Relaxed point defects in W2S2Se2IAg (Pc)

Each is one defect in a periodic cell, named by the atoms that it adds and removes. Nearby atoms may have rearranged, and its site needn't be the most stable one. Unless it was free, the lattice is the bulk crystal's, which may come from another functional.

One interstitial H atom (Ag16HI16S32Se32W32, charge -1), loosely relaxed in r2SCAN+rVV10:
129
Lattice="0 12.9387 0 0.9323 6.4693 -11.2 -20.5035 0 -0.0119" pbc="T T T"
W -2.155 8.862 -10.984
W -2.145 12.091 -10.976
W -2.146 15.333 -10.98
W -2.156 18.566 -10.981
I -7.484 11.46 -10.881
I -7.375 17.85 -10.866
S -17.843 8.857 -10.605
S -17.85 12.092 -10.609
S -17.85 15.329 -10.604
S -17.848 18.565 -10.613
S -14.788 12.099 -10.351
S -14.777 8.861 -10.337
S -14.79 15.329 -10.341
S -14.781 18.56 -10.346
Ag -9.345 13.405 -9.86
Ag -9.53 9.559 -9.797
Ag -9.437 6.613 -9.748
Ag -9.512 16.31 -9.71
Se -3.989 5.63 -9.251
Se -3.99 8.865 -9.261
Se -3.991 12.099 -9.254
Se -3.99 15.336 -9.263
Se -0.629 5.633 -8.977
Se -0.633 8.864 -8.977
I -11.4 11.592 -8.968
Se -0.63 12.098 -8.967
Se -0.626 15.329 -8.974
W -16.486 5.615 -8.614
W -16.475 8.856 -8.608
W -16.48 12.094 -8.614
W -16.477 15.324 -8.607
I -11.502 5.063 -8.442
W -2.39 7.249 -8.181
I -7.596 8.191 -8.242
W -2.39 10.482 -8.181
W -2.392 13.718 -8.181
W -2.38 16.95 -8.187
I -7.698 14.77 -8.032
S -18.092 7.24 -7.805
S -18.086 10.475 -7.802
S -18.082 13.709 -7.796
S -18.089 16.939 -7.798
S -15.038 7.222 -7.558
S -15.024 10.484 -7.557
S -15.011 13.707 -7.555
S -15.022 16.941 -7.548
Ag -9.83 9.984 -6.999
Ag -9.693 12.889 -7.041
Ag -9.46 4.052 -6.876
Ag -9.968 7.007 -6.905
Se -4.211 4.01 -6.468
Se -4.226 7.241 -6.452
Se -4.229 10.473 -6.459
Se -4.233 13.714 -6.455
I -12.221 8.684 -6.357
Se -0.862 4.007 -6.176
Se -0.861 7.244 -6.178
Se -0.867 10.484 -6.177
Se -0.872 13.712 -6.174
I -11.632 14.706 -5.853
W -16.702 4.004 -5.808
W -16.71 7.24 -5.812
W -16.701 10.475 -5.811
W -16.692 13.71 -5.809
W -2.616 5.629 -5.382
W -2.617 8.863 -5.385
I -7.939 11.33 -5.352
W -2.631 12.096 -5.382
W -2.625 15.331 -5.382
H -9.162 7.536 -5.28
I -7.478 4.523 -5.035
S -18.312 5.621 -5
S -18.318 8.861 -5.003
S -18.304 12.095 -5.002
S -18.306 15.324 -4.998
S -15.246 5.628 -4.756
S -15.234 12.09 -4.752
S -15.262 8.856 -4.737
S -15.24 15.331 -4.745
Ag -9.686 6.135 -4.267
Ag -9.748 9.051 -4.286
Ag -9.856 3.166 -4.177
Ag -9.864 13.165 -4.197
Se -4.459 2.394 -3.654
Se -4.446 8.863 -3.66
Se -4.465 12.097 -3.651
Se -4.435 5.642 -3.642
Se -1.099 2.39 -3.378
Se -1.089 5.627 -3.375
Se -1.088 8.871 -3.38
Se -1.102 12.101 -3.379
I -11.72 11.111 -3.272
W -16.926 2.386 -3.008
I -11.942 5.067 -3.032
W -16.93 5.621 -3.01
W -16.944 8.857 -3.006
W -16.926 12.089 -3.01
W -2.849 4.01 -2.579
W -2.837 7.253 -2.576
W -2.852 10.483 -2.583
W -2.859 13.716 -2.58
I -8.219 1.605 -2.297
S -18.537 4.003 -2.203
S -18.547 7.235 -2.205
I -7.819 8.132 -2.226
S -18.545 10.481 -2.203
S -18.535 13.709 -2.204
S -15.471 13.705 -1.95
S -15.472 4.005 -1.943
S -15.479 7.242 -1.949
S -15.475 10.469 -1.945
Ag -10.134 6.707 -1.495
Ag -10.168 3.567 -1.38
Ag -9.97 9.725 -1.441
Ag -10.258 12.62 -1.393
Se -4.694 0.772 -0.851
Se -4.69 4.01 -0.858
Se -4.687 10.475 -0.857
Se -4.664 7.235 -0.844
Se -1.332 0.774 -0.577
Se -1.324 4.004 -0.576
Se -1.318 7.242 -0.568
Se -1.327 10.483 -0.577
I -12.159 1.586 -0.376
W -17.16 0.772 -0.21
W -17.166 4.006 -0.208
W -17.172 7.242 -0.212
I -12.233 8.378 -0.234
W -17.169 10.476 -0.211

One interstitial H atom (Ag32HI32S64Se64W64, charge +1), relaxed in r2SCAN+rVV10:
257
Lattice="0.9323 12.9387 -11.2 0.9323 -12.9387 -11.2 -20.5035 0 -0.0119" pbc="T T T"
S -13.828 -0.806 -21.543
Ag -8.503 0.139 -21.008
Se -3.077 -0.806 -20.464
Se 0.286 -0.806 -20.188
Se 0.295 2.421 -20.192
I -10.535 -1.617 -19.91
W -15.515 -0.811 -19.802
W -15.517 2.425 -19.8
W -1.471 -2.427 -19.395
W -1.475 0.813 -19.392
I -6.694 1.617 -19.312
S -17.127 -2.427 -18.994
S -17.125 0.806 -18.995
S -14.062 -2.43 -18.734
S -14.061 0.805 -18.743
S -14.062 4.04 -18.734
Ag -8.734 -3.08 -18.21
Ag -8.736 -0.14 -18.208
Ag -8.735 3.389 -18.21
Se -3.309 -2.435 -17.675
Se -3.312 0.796 -17.663
Se -3.325 4.014 -17.661
Se 0.055 -5.665 -17.392
Se 0.056 -2.431 -17.391
Se 0.054 0.797 -17.387
Se 0.068 4.018 -17.374
I -10.768 -4.851 -17.111
I -10.767 1.618 -17.112
W -15.748 -5.658 -17.002
W -15.751 -2.425 -17
W -15.748 0.811 -17.002
W -15.75 4.044 -16.999
W -1.703 -4.048 -16.598
W -1.707 -0.819 -16.593
W -1.705 2.408 -16.587
W -1.71 5.656 -16.571
I -6.93 -1.617 -16.511
I -6.929 4.852 -16.511
S -17.36 -4.043 -16.194
S -17.359 -0.807 -16.195
S -17.359 2.426 -16.193
S -17.358 5.663 -16.194
S -14.294 -7.275 -15.943
S -14.295 -4.04 -15.935
S -14.294 -0.806 -15.943
S -14.295 2.429 -15.934
S -14.294 5.664 -15.943
Ag -8.969 -6.33 -15.409
Ag -8.969 -3.391 -15.411
Ag -8.969 0.139 -15.408
Ag -8.97 3.078 -15.41
Ag -8.97 6.609 -15.407
Se -3.543 -7.277 -14.87
Se -3.542 -4.043 -14.878
Se -3.544 -0.812 -14.864
Se -3.544 2.421 -14.867
Se -3.552 5.662 -14.858
Se -0.177 -7.277 -14.594
Se -0.176 -4.046 -14.594
Se -0.179 -0.812 -14.588
Se -0.178 2.418 -14.583
Se -0.174 5.662 -14.582
Se -0.178 8.9 -14.583
I -11.001 -8.087 -14.309
I -11.001 -1.618 -14.31
I -11.001 4.852 -14.31
W -15.981 -7.28 -14.202
W -15.984 -4.044 -14.2
W -15.981 -0.81 -14.202
W -15.984 2.425 -14.199
W -15.981 5.659 -14.201
W -15.983 8.895 -14.199
W -1.936 -8.897 -13.801
W -1.939 -5.66 -13.799
W -1.936 -2.432 -13.797
W -1.941 0.803 -13.79
W -1.938 4.041 -13.798
W -1.941 7.279 -13.796
I -7.161 -4.852 -13.712
I -7.161 1.617 -13.712
I -7.16 8.086 -13.713
S -17.593 -8.895 -13.394
S -17.592 -5.663 -13.395
S -17.593 -2.426 -13.394
S -17.592 0.806 -13.394
S -17.593 4.043 -13.393
S -17.592 7.276 -13.394
S -14.528 -8.899 -13.135
S -14.527 -5.663 -13.144
S -14.529 -2.429 -13.134
S -14.527 0.806 -13.143
S -14.529 4.04 -13.134
S -14.527 7.275 -13.143
S -14.529 10.509 -13.134
Ag -9.201 -9.549 -12.611
Ag -9.202 -6.608 -12.609
Ag -9.2 -3.079 -12.611
Ag -9.202 -0.139 -12.608
Ag -9.2 3.39 -12.61
Ag -9.202 6.33 -12.607
Ag -9.2 9.859 -12.61
Se -3.775 -8.902 -12.083
Se -3.777 -5.663 -12.074
Se -3.773 -2.435 -12.075
Se -3.778 0.8 -12.062
Se -3.774 4.036 -12.073
Se -3.776 7.276 -12.064
Se -3.776 10.512 -12.071
Se -0.413 -12.13 -11.79
Se -0.408 -8.899 -11.798
Se -0.41 -5.663 -11.798
Se -0.411 -2.431 -11.791
Se -0.412 0.8 -11.786
Se -0.412 4.04 -11.79
Se -0.414 7.276 -11.789
Se -0.41 10.516 -11.787
I -11.234 -11.321 -11.511
I -11.234 -4.851 -11.511
I -11.234 1.618 -11.512
I -11.234 8.087 -11.512
W -16.214 -12.128 -11.402
W -16.216 -8.894 -11.4
W -16.213 -5.658 -11.402
W -16.217 -2.424 -11.4
W -16.214 0.812 -11.402
W -16.217 4.045 -11.399
W -16.214 7.28 -11.401
W -16.217 10.513 -11.399
W -2.17 -10.511 -10.993
W -2.172 -7.283 -11.011
W -2.17 -4.051 -10.994
W -2.174 -0.818 -10.993
W -2.17 2.418 -10.997
W -2.173 5.656 -10.996
W -2.17 8.897 -10.997
W -2.173 12.13 -10.993
I -7.396 -8.087 -10.912
I -7.395 -1.617 -10.911
I -7.395 4.852 -10.912
I -7.396 11.322 -10.911
S -17.826 -10.513 -10.594
S -17.824 -7.276 -10.595
S -17.826 -4.043 -10.594
S -17.825 -0.806 -10.595
S -17.827 2.427 -10.593
S -17.825 5.663 -10.594
S -17.827 8.896 -10.593
S -17.825 12.132 -10.595
S -14.762 -10.509 -10.335
S -14.76 -7.275 -10.344
S -14.762 -4.039 -10.335
S -14.76 -0.805 -10.343
S -14.762 2.43 -10.334
S -14.76 5.664 -10.343
S -14.762 8.899 -10.334
Ag -9.436 -9.861 -9.811
Ag -9.436 -6.33 -9.809
Ag -9.436 -3.39 -9.811
Ag -9.435 0.14 -9.808
Ag -9.435 3.079 -9.81
Ag -9.434 6.609 -9.808
Ag -9.435 9.547 -9.81
Se -4.015 -10.515 -9.278
Se -4.022 -7.276 -9.295
Se -4.014 -4.037 -9.278
Se -4.009 -0.808 -9.264
Se -4.008 2.428 -9.275
Se -4.009 5.662 -9.267
Se -4.007 8.898 -9.275
Se -0.629 -7.277 -9.016
Se -0.637 -4.041 -8.992
Se -0.647 -0.809 -8.988
Se -0.644 2.424 -8.991
Se -0.645 5.662 -8.991
Se -0.644 8.895 -8.991
I -11.467 -8.087 -8.71
I -11.467 -1.618 -8.71
I -11.467 4.852 -8.71
W -16.446 -7.28 -8.602
W -16.449 -4.043 -8.6
W -16.447 -0.81 -8.602
W -16.45 2.426 -8.599
W -16.447 5.659 -8.601
W -16.45 8.894 -8.599
W -2.403 -8.914 -8.206
W -2.406 -5.643 -8.203
W -2.404 -2.432 -8.194
W -2.406 0.808 -8.193
W -2.403 4.042 -8.198
W -2.406 7.278 -8.196
I -7.627 -4.853 -8.113
I -7.627 1.617 -8.113
I -7.627 8.087 -8.113
S -18.058 -8.896 -7.794
S -18.057 -5.662 -7.795
S -18.059 -2.425 -7.794
S -18.058 0.807 -7.795
S -18.06 4.043 -7.793
S -18.059 7.276 -7.794
S -14.993 -5.663 -7.543
S -14.995 -2.429 -7.534
S -14.993 0.806 -7.543
S -14.995 4.04 -7.534
S -14.993 7.275 -7.543
H -2.479 -7.279 -7.254
Ag -9.669 -6.608 -7.008
Ag -9.667 -3.078 -7.01
Ag -9.668 -0.138 -7.008
Ag -9.666 3.39 -7.011
Ag -9.668 6.331 -7.008
Se -4.26 -5.64 -6.451
Se -4.242 -2.422 -6.472
Se -4.243 0.808 -6.466
Se -4.241 4.04 -6.477
Se -4.242 7.273 -6.468
Se -0.866 -5.64 -6.173
Se -0.877 -2.42 -6.188
Se -0.877 0.808 -6.19
Se -0.876 4.043 -6.193
I -11.699 -4.851 -5.912
I -11.7 1.618 -5.912
W -16.68 -5.658 -5.802
W -16.683 -2.424 -5.8
W -16.68 0.812 -5.802
W -16.683 4.045 -5.8
W -2.638 -4.032 -5.386
W -2.64 -0.808 -5.393
W -2.636 2.425 -5.398
W -2.639 5.656 -5.397
I -7.862 -1.617 -5.311
I -7.862 4.852 -5.311
S -18.292 -4.042 -4.993
S -18.291 -0.806 -4.995
S -18.293 2.427 -4.994
S -18.291 5.663 -4.995
S -15.228 -4.039 -4.734
S -15.226 -0.805 -4.743
S -15.228 2.43 -4.735
Ag -9.902 -3.39 -4.21
Ag -9.901 0.14 -4.208
Ag -9.902 3.079 -4.211
Se -4.476 -4.034 -3.667
Se -4.476 -0.802 -3.664
Se -4.474 2.43 -3.678
Se -1.111 -0.803 -3.388
Se -1.108 2.426 -3.394
I -11.933 -1.617 -3.11
W -16.913 -0.811 -3.002
W -16.916 2.425 -3
W -2.87 -2.422 -2.592
W -2.872 0.813 -2.595
I -8.093 1.617 -2.512
S -18.526 -2.426 -2.193
S -18.524 0.806 -2.195
S -15.459 0.806 -1.943
Ag -10.134 -0.139 -1.408
Se -4.708 0.808 -0.866

One interstitial H atom (Ag32HI32S64Se64W64, atomic moments summing to 1 μB), relaxed in r2SCAN+rVV10:
257
Lattice="0.9323 12.9387 -11.2 0.9323 -12.9387 -11.2 -20.5035 0 -0.0119" pbc="T T T"
S -13.83 -0.806 -21.544
Ag -8.505 0.139 -21.01
Se -3.079 -0.806 -20.463
Se 0.283 -0.806 -20.187
Se 0.291 2.424 -20.19
I -10.532 -1.618 -19.914
W -15.515 -0.811 -19.802
W -15.517 2.424 -19.8
W -1.474 -2.426 -19.395
W -1.478 0.814 -19.391
I -6.695 1.616 -19.314
S -17.125 -2.426 -18.994
S -17.123 0.806 -18.995
S -14.065 -2.43 -18.735
S -14.063 0.805 -18.744
S -14.065 4.04 -18.735
Ag -8.736 -3.081 -18.212
Ag -8.739 -0.142 -18.208
Ag -8.739 3.388 -18.212
Se -3.311 -2.435 -17.675
Se -3.313 0.795 -17.662
Se -3.329 4.014 -17.66
Se 0.051 -5.665 -17.392
Se 0.053 -2.431 -17.391
Se 0.052 0.796 -17.386
Se 0.069 4.018 -17.372
I -10.765 -4.851 -17.115
I -10.766 1.617 -17.115
W -15.748 -5.659 -17.002
W -15.751 -2.426 -17
W -15.747 0.81 -17.002
W -15.75 4.044 -16.999
W -1.707 -4.048 -16.597
W -1.71 -0.818 -16.592
W -1.707 2.411 -16.588
W -1.712 5.652 -16.574
I -6.929 -1.618 -16.515
I -6.932 4.851 -16.512
S -17.358 -4.043 -16.194
S -17.357 -0.807 -16.195
S -17.357 2.425 -16.193
S -17.355 5.663 -16.195
S -14.296 -7.275 -15.944
S -14.297 -4.04 -15.935
S -14.296 -0.806 -15.944
S -14.298 2.429 -15.934
S -14.296 5.664 -15.943
Ag -8.971 -6.33 -15.41
Ag -8.972 -3.391 -15.412
Ag -8.971 0.138 -15.409
Ag -8.974 3.076 -15.41
Ag -8.972 6.612 -15.407
Se -3.545 -7.276 -14.869
Se -3.546 -4.041 -14.879
Se -3.546 -0.811 -14.863
Se -3.544 2.421 -14.866
Se -3.551 5.664 -14.86
Se -0.182 -7.276 -14.593
Se -0.177 -4.045 -14.594
Se -0.181 -0.811 -14.587
Se -0.18 2.418 -14.582
Se -0.177 5.663 -14.584
Se -0.179 8.901 -14.583
I -10.999 -8.087 -14.313
I -10.999 -1.617 -14.313
I -10.997 4.853 -14.315
W -15.981 -7.28 -14.202
W -15.984 -4.044 -14.201
W -15.981 -0.811 -14.202
W -15.983 2.425 -14.199
W -15.981 5.658 -14.201
W -15.984 8.894 -14.199
W -1.939 -8.897 -13.799
W -1.942 -5.657 -13.8
W -1.939 -2.432 -13.8
W -1.943 0.804 -13.788
W -1.94 4.043 -13.799
W -1.943 7.281 -13.798
I -7.162 -4.853 -13.715
I -7.162 1.617 -13.714
I -7.162 8.087 -13.712
S -17.591 -8.895 -13.394
S -17.589 -5.663 -13.395
S -17.591 -2.426 -13.394
S -17.589 0.806 -13.394
S -17.591 4.043 -13.393
S -17.59 7.276 -13.394
S -14.531 -8.899 -13.135
S -14.529 -5.663 -13.144
S -14.531 -2.43 -13.135
S -14.529 0.806 -13.143
S -14.531 4.04 -13.134
S -14.529 7.275 -13.143
S -14.531 10.509 -13.134
Ag -9.204 -9.549 -12.613
Ag -9.204 -6.609 -12.609
Ag -9.202 -3.079 -12.612
Ag -9.205 -0.139 -12.608
Ag -9.203 3.391 -12.611
Ag -9.205 6.329 -12.607
Ag -9.203 9.86 -12.611
Se -3.778 -8.901 -12.081
Se -3.778 -5.663 -12.073
Se -3.773 -2.434 -12.074
Se -3.781 0.801 -12.061
Se -3.775 4.037 -12.074
Se -3.777 7.276 -12.064
Se -3.779 10.513 -12.071
Se -0.415 -12.131 -11.788
Se -0.411 -8.898 -11.796
Se -0.413 -5.663 -11.797
Se -0.416 -2.43 -11.79
Se -0.413 0.802 -11.785
Se -0.415 4.041 -11.79
Se -0.416 7.276 -11.789
Se -0.412 10.516 -11.786
I -11.232 -11.321 -11.514
I -11.231 -4.851 -11.514
I -11.232 1.62 -11.514
I -11.231 8.088 -11.514
W -16.214 -12.128 -11.402
W -16.217 -8.895 -11.4
W -16.213 -5.658 -11.402
W -16.216 -2.425 -11.399
W -16.213 0.811 -11.402
W -16.217 4.045 -11.399
W -16.214 7.28 -11.401
W -16.217 10.513 -11.399
W -2.173 -10.509 -10.994
W -2.174 -7.283 -11.011
W -2.173 -4.051 -10.989
W -2.176 -0.813 -10.993
W -2.173 2.419 -10.996
W -2.176 5.657 -10.995
W -2.173 8.898 -10.997
W -2.177 12.13 -10.992
I -7.395 -8.088 -10.915
I -7.395 -1.616 -10.914
I -7.393 4.852 -10.915
I -7.395 11.322 -10.914
S -17.824 -10.512 -10.594
S -17.822 -7.275 -10.596
S -17.823 -4.043 -10.594
S -17.823 -0.806 -10.594
S -17.824 2.427 -10.593
S -17.823 5.663 -10.594
S -17.825 8.896 -10.594
S -17.823 12.132 -10.595
S -14.764 -10.509 -10.335
S -14.762 -7.275 -10.345
S -14.763 -4.039 -10.335
S -14.762 -0.805 -10.344
S -14.764 2.43 -10.334
S -14.762 5.664 -10.343
S -14.764 8.899 -10.334
Ag -9.439 -9.861 -9.812
Ag -9.439 -6.33 -9.809
Ag -9.438 -3.389 -9.812
Ag -9.437 0.142 -9.808
Ag -9.437 3.079 -9.811
Ag -9.436 6.609 -9.809
Ag -9.436 9.547 -9.811
Se -4.015 -10.511 -9.275
Se -4.023 -7.272 -9.294
Se -4.02 -4.034 -9.278
Se -4.009 -0.808 -9.262
Se -4.01 2.429 -9.275
Se -4.012 5.663 -9.266
Se -4.01 8.899 -9.275
Se -0.631 -7.273 -9.016
Se -0.636 -4.038 -8.991
Se -0.651 -0.808 -8.986
Se -0.646 2.425 -8.99
Se -0.648 5.663 -8.991
Se -0.647 8.896 -8.991
I -11.466 -8.089 -8.712
I -11.465 -1.615 -8.713
I -11.464 4.853 -8.714
W -16.446 -7.28 -8.603
W -16.449 -4.044 -8.6
W -16.446 -0.81 -8.602
W -16.45 2.425 -8.599
W -16.447 5.658 -8.602
W -16.45 8.894 -8.6
W -2.405 -8.912 -8.199
W -2.408 -5.632 -8.21
W -2.406 -2.434 -8.193
W -2.41 0.813 -8.19
W -2.406 4.043 -8.199
W -2.409 7.279 -8.197
I -7.634 -4.855 -8.109
I -7.628 1.618 -8.113
I -7.627 8.086 -8.114
S -18.056 -8.895 -7.794
S -18.055 -5.662 -7.795
S -18.057 -2.425 -7.794
S -18.056 0.807 -7.795
S -18.058 4.043 -7.793
S -18.056 7.276 -7.795
S -14.995 -5.663 -7.544
S -14.996 -2.429 -7.535
S -14.995 0.807 -7.543
S -14.997 4.04 -7.534
S -14.996 7.275 -7.544
H -2.481 -7.268 -7.263
Ag -9.676 -6.61 -7.007
Ag -9.672 -3.076 -7.011
Ag -9.669 -0.138 -7.008
Ag -9.669 3.39 -7.012
Ag -9.67 6.33 -7.009
Se -4.26 -5.637 -6.451
Se -4.244 -2.422 -6.47
Se -4.247 0.809 -6.465
Se -4.243 4.04 -6.476
Se -4.245 7.273 -6.468
Se -0.868 -5.636 -6.174
Se -0.878 -2.418 -6.186
Se -0.879 0.81 -6.189
Se -0.88 4.043 -6.192
I -11.699 -4.849 -5.912
I -11.698 1.618 -5.914
W -16.679 -5.657 -5.802
W -16.682 -2.425 -5.8
W -16.68 0.811 -5.802
W -16.683 4.044 -5.8
W -2.639 -4.028 -5.384
W -2.642 -0.804 -5.394
W -2.639 2.425 -5.397
W -2.642 5.657 -5.397
I -7.86 -1.617 -5.313
I -7.861 4.852 -5.315
S -18.29 -4.042 -4.994
S -18.289 -0.806 -4.995
S -18.29 2.427 -4.994
S -18.289 5.663 -4.995
S -15.23 -4.039 -4.734
S -15.228 -0.805 -4.744
S -15.23 2.43 -4.735
Ag -9.903 -3.389 -4.211
Ag -9.903 0.14 -4.209
Ag -9.903 3.079 -4.212
Se -4.478 -4.034 -3.668
Se -4.477 -0.802 -3.662
Se -4.477 2.43 -3.677
Se -1.115 -0.803 -3.386
Se -1.111 2.427 -3.393
I -11.93 -1.617 -3.113
W -16.913 -0.811 -3.002
W -16.916 2.425 -3
W -2.872 -2.423 -2.59
W -2.875 0.816 -2.593
I -8.094 1.617 -2.514
S -18.523 -2.426 -2.194
S -18.522 0.807 -2.195
S -15.461 0.806 -1.944
Ag -10.136 -0.14 -1.409
Se -4.711 0.808 -0.864
